Relaxed point defects in RuOsSi2 (P21)

Each is one defect in a periodic cell, named by the atoms that it adds and removes. Nearby atoms may have rearranged, and its site needn't be the most stable one. Unless it was free, the lattice is the bulk crystal's, which may come from another functional.

One interstitial H atom (HOs8Ru8Si16, net moment 0.9 μB), relaxed in r2SCAN with the lattice free:
33
Lattice="-4.711 -4.7391 -4.7488 9.4254 -0.0029 9.4971 -0.0433 0.0004 9.5023" pbc="T T T"
Ru -4.137 -4.733 -4.118
Os -2.983 -3.527 -1.754
Ru -0.63 -2.354 -0.537
Ru -4.151 -4.726 0.623
Ru 0.569 -4.728 0.628
Si -0.861 -3.338 1.917
Si 0.719 -0.975 2.829
Os 1.733 -3.56 3.014
Os -3.008 -3.533 3.005
H 0.125 -4.006 3.75
Ru 4.092 -2.366 4.217
Ru -0.634 -2.346 4.186
Si 3.1 -0.174 4.38
Si 1.549 -2.517 5.218
Ru 0.523 -4.717 5.393
Os 2.921 -1.157 6.588
Si -0.813 -3.357 6.779
Si 3.912 -3.367 6.756
Si 5.455 -1.084 7.502
Si 0.696 -0.994 7.571
Os 1.699 -3.522 7.757
Ru 4.07 -2.358 8.958
Si 7.832 -0.165 9.136
Si 2.998 -0.23 9.158
Si 6.241 -2.531 9.939
Si 1.504 -2.542 9.956
Os 7.604 -1.144 11.324
Os 2.881 -1.187 11.356
Si 3.918 -3.369 11.514
Si 5.405 -0.986 12.347
Si 7.803 -0.149 13.877
Si 6.233 -2.545 14.691
Os 7.627 -1.17 16.059
